Relaxed structures: Pnma LaAsTe(001) on R-3m CuAlO2(01-12)

2 cells of LaAsTe(001) on 4 of CuAlO2(01-12), with [100] along [4-1-3-1]; the film is strained by +3.9% and −2.9% in the plane and −0.5% along its normal. The learned potential PET-MAD placed the film on the substrate, for up to three pairs of terminations. DFT then relaxed up to 6 Å on each side of the interface, with the rest of the substrate held and the rest of the film rigid, and the same atoms of each slab alone.

The interface (32 Al, 20 As, 32 Cu, 20 La, 64 O and 20 Te atoms), relaxed in r2SCAN+rVV10:
188
Lattice="5.6686 5.8806 0 -5.6686 5.8806 0 0 0 57.6" pbc="T T F"
O -1.418 2.818 6.963
O 1.416 2.818 6.963
O -1.418 8.699 6.963
O 1.416 8.699 6.963
Al -2.835 3.791 7.528
Al -0.001 3.791 7.528
Al 2.834 3.791 7.528
Cu -4.251 6.912 7.452
Cu -1.417 6.912 7.452
Cu 1.417 6.912 7.452
Cu 4.252 6.912 7.452
Al -0.001 9.671 7.528
O -4.252 5.087 7.873
O -1.418 5.087 7.873
O 1.416 5.087 7.873
O 4.251 5.087 7.873
O -2.835 3.541 9.361
O -0.001 3.541 9.361
O 2.833 3.541 9.361
O -0.001 9.421 9.361
Cu 0.001 1.752 9.833
Al -4.253 4.711 9.803
Al -1.418 4.711 9.803
Al 1.416 4.711 9.803
Al 4.25 4.711 9.803
Cu -2.833 7.633 9.833
Cu 0.001 7.633 9.833
Cu 2.835 7.633 9.833
O -2.835 5.853 10.31
O 0 5.853 10.31
O 2.834 5.853 10.31
O 0 11.734 10.31
O -1.417 4.255 11.659
O 1.417 4.255 11.659
O -1.417 10.135 11.659
O 1.417 10.135 11.659
Cu -1.417 2.466 12.168
Cu 1.417 2.466 12.168
Al -2.834 5.406 12.168
Al 0 5.406 12.168
Al 2.834 5.406 12.168
Cu -1.417 8.346 12.168
Cu 1.417 8.346 12.168
Al 0 11.286 12.168
O -4.252 6.558 12.687
O -1.417 6.558 12.687
O 1.417 6.558 12.687
O 4.252 6.558 12.687
O -2.834 4.937 14.008
O 0 4.937 14.008
O 2.834 4.937 14.008
O 0 10.818 14.008
Cu -2.834 3.149 14.526
Cu 0 3.148 14.526
Cu 2.834 3.148 14.526
Al -4.252 6.089 14.526
Al -1.417 6.089 14.526
Al 1.417 6.089 14.526
Al 4.252 6.089 14.526
Cu 0 9.029 14.526
O 0 1.36 15.044
O -2.834 7.241 15.044
O 0 7.241 15.044
O 2.834 7.241 15.044
O -4.252 5.62 16.366
O -1.417 5.62 16.366
O 1.417 5.62 16.366
O 4.252 5.62 16.366
Al 0 0.891 16.884
Cu -1.417 3.832 16.884
Cu 1.417 3.832 16.884
Al -2.834 6.772 16.884
Al 0 6.772 16.884
Al 2.834 6.772 16.884
Cu -1.417 9.712 16.884
Cu 1.417 9.712 16.884
O -1.417 2.043 17.402
O 1.417 2.043 17.402
O -1.417 7.924 17.402
O 1.417 7.924 17.402
O 0 0.422 18.723
O -2.834 6.303 18.723
O 0 6.303 18.723
O 2.834 6.303 18.723
Al -1.417 1.574 19.241
Al 1.417 1.574 19.241
Cu -2.834 4.515 19.241
Cu 0 4.515 19.241
Cu 2.834 4.515 19.241
Al -1.417 7.455 19.241
Al 1.417 7.455 19.241
Cu 0 10.395 19.241
O -0.008 8.603 19.744
O 0.001 2.728 19.769
O -2.831 8.608 19.76
O 2.838 8.607 19.754
O -4.25 7.012 21.107
O -1.429 6.994 21.101
O 1.419 6.995 21.082
O 4.257 6.995 21.098
Al -0.004 2.267 21.647
Cu -4.255 5.235 21.571
Cu -1.43 5.207 21.622
Cu 1.414 5.212 21.569
Cu 4.264 5.219 21.578
Al -2.84 8.146 21.608
Al -0.009 8.123 21.567
Al 2.853 8.15 21.595
O 1.38 9.32 21.997
O -1.418 3.415 22.11
O 1.443 3.435 22.089
O -1.406 9.317 22.077
O 0.025 1.847 23.535
O 0.003 7.733 23.46
O 2.785 7.721 23.466
O -2.826 7.774 23.553
Cu 2.805 5.907 23.834
Al 1.409 9.017 23.766
Al 1.418 3.142 23.929
Cu 0.018 5.937 23.944
Al -1.42 8.957 23.873
Al -1.409 3.112 24.023
Cu -2.887 5.948 24.043
Cu -5.54 5.912 24.186
O -2.908 4.126 24.339
O 0.041 4.18 24.396
O 2.898 4.164 24.516
O -0.026 9.828 24.676
La 3.834 5.309 26.724
Te -1.512 2.542 26.766
Te -4.296 6.003 26.761
La 1.096 8.662 26.995
As -1.021 6.362 27.647
As 1.711 3.244 27.75
As 1.319 5.805 28.597
As -1.563 8.7 28.677
La -0.69 3.726 29.8
Te 4.586 6.268 29.868
La -3.572 6.658 29.859
Te 1.815 9.287 29.946
La 2.091 6.637 31.817
La -0.744 9.578 31.817
Te 1.735 3.328 31.857
Te -1.099 6.268 31.857
As -1.536 2.822 32.988
As -4.37 5.763 32.988
As 4.609 6.366 33.841
As 1.775 9.306 33.841
La 0.976 2.546 35.018
La -1.858 5.486 35.018
Te 1.327 5.857 34.975
Te -1.507 8.797 34.975
Te -1.507 2.915 37.014
La 3.809 5.487 36.969
Te -4.341 5.855 37.014
La 0.975 8.427 36.969
As 1.774 3.423 38.149
As -1.06 6.363 38.149
As 1.294 5.765 39.002
As -1.54 8.705 39.002
Te 4.568 6.265 40.131
Te 1.734 9.206 40.131
La -0.746 3.697 40.174
La -3.581 6.637 40.174
La 2.091 6.637 42.13
La -0.744 9.578 42.13
Te 1.735 3.328 42.17
Te -1.099 6.268 42.17
As -1.536 2.822 43.301
As -4.37 5.763 43.301
As 4.609 6.366 44.154
As 1.775 9.306 44.154
La 0.976 2.546 45.331
La -1.858 5.486 45.331
Te 1.327 5.857 45.288
Te -1.507 8.797 45.288
Te -1.62 2.814 47.132
Te -4.454 5.755 47.132
La 3.744 5.454 47.406
La 0.91 8.394 47.406
As 1.774 3.379 48.49
As -1.06 6.319 48.49
As 1.223 5.725 49.452
As -1.611 8.665 49.452
La -0.926 3.529 50.049
La -3.76 6.47 50.049
Te 4.574 6.387 50.652
Te 1.739 9.327 50.652

The strained slab of Pnma LaAsTe(001) alone (20 As, 20 La and 20 Te atoms), relaxed in r2SCAN+rVV10:
60
Lattice="5.6686 5.8806 0 -5.6686 5.8806 0 0 0 38.4" pbc="T T F"
Te -1.465 2.877 7.195
Te -4.299 5.817 7.195
La 3.999 5.69 7.664
La 1.165 8.63 7.664
As 1.823 3.469 8.312
As -1.012 6.409 8.312
As 1.323 5.856 9.315
As -1.511 8.796 9.315
La -0.685 3.766 10.386
La -3.519 6.707 10.386
Te 4.671 6.389 10.604
Te 1.837 9.329 10.604
La 2.085 6.657 12.449
La -0.75 9.597 12.449
Te 1.729 3.348 12.489
Te -1.105 6.288 12.489
As -1.542 2.842 13.619
As -4.376 5.782 13.619
As 4.603 6.385 14.473
As 1.769 9.326 14.473
La 0.97 2.565 15.65
La -1.865 5.506 15.65
Te 1.321 5.877 15.607
Te -1.513 8.817 15.607
Te -1.513 2.934 17.645
La 3.803 5.506 17.601
Te -4.347 5.875 17.645
La 0.969 8.447 17.601
As 1.768 3.443 18.78
As -1.066 6.383 18.78
As 1.288 5.785 19.634
As -1.546 8.725 19.634
La -0.752 3.717 20.805
Te 4.562 6.285 20.762
La -3.587 6.657 20.805
Te 1.728 9.226 20.762
Te 1.729 3.348 22.802
Te -1.105 6.288 22.802
La 2.085 6.657 22.762
La -0.75 9.597 22.762
As -1.542 2.842 23.932
As -4.376 5.782 23.932
As 4.603 6.385 24.786
As 1.769 9.326 24.786
Te 1.321 5.877 25.92
Te -1.513 8.817 25.92
La 0.97 2.565 25.963
La -1.865 5.506 25.963
Te -1.626 2.834 27.764
Te -4.46 5.775 27.764
La 3.738 5.473 28.037
La 0.904 8.414 28.037
As 1.768 3.399 29.121
As -1.066 6.339 29.121
As 1.217 5.745 30.084
As -1.617 8.685 30.084
La -0.932 3.549 30.681
La -3.767 6.49 30.681
Te 4.568 6.407 31.284
Te 1.733 9.347 31.284
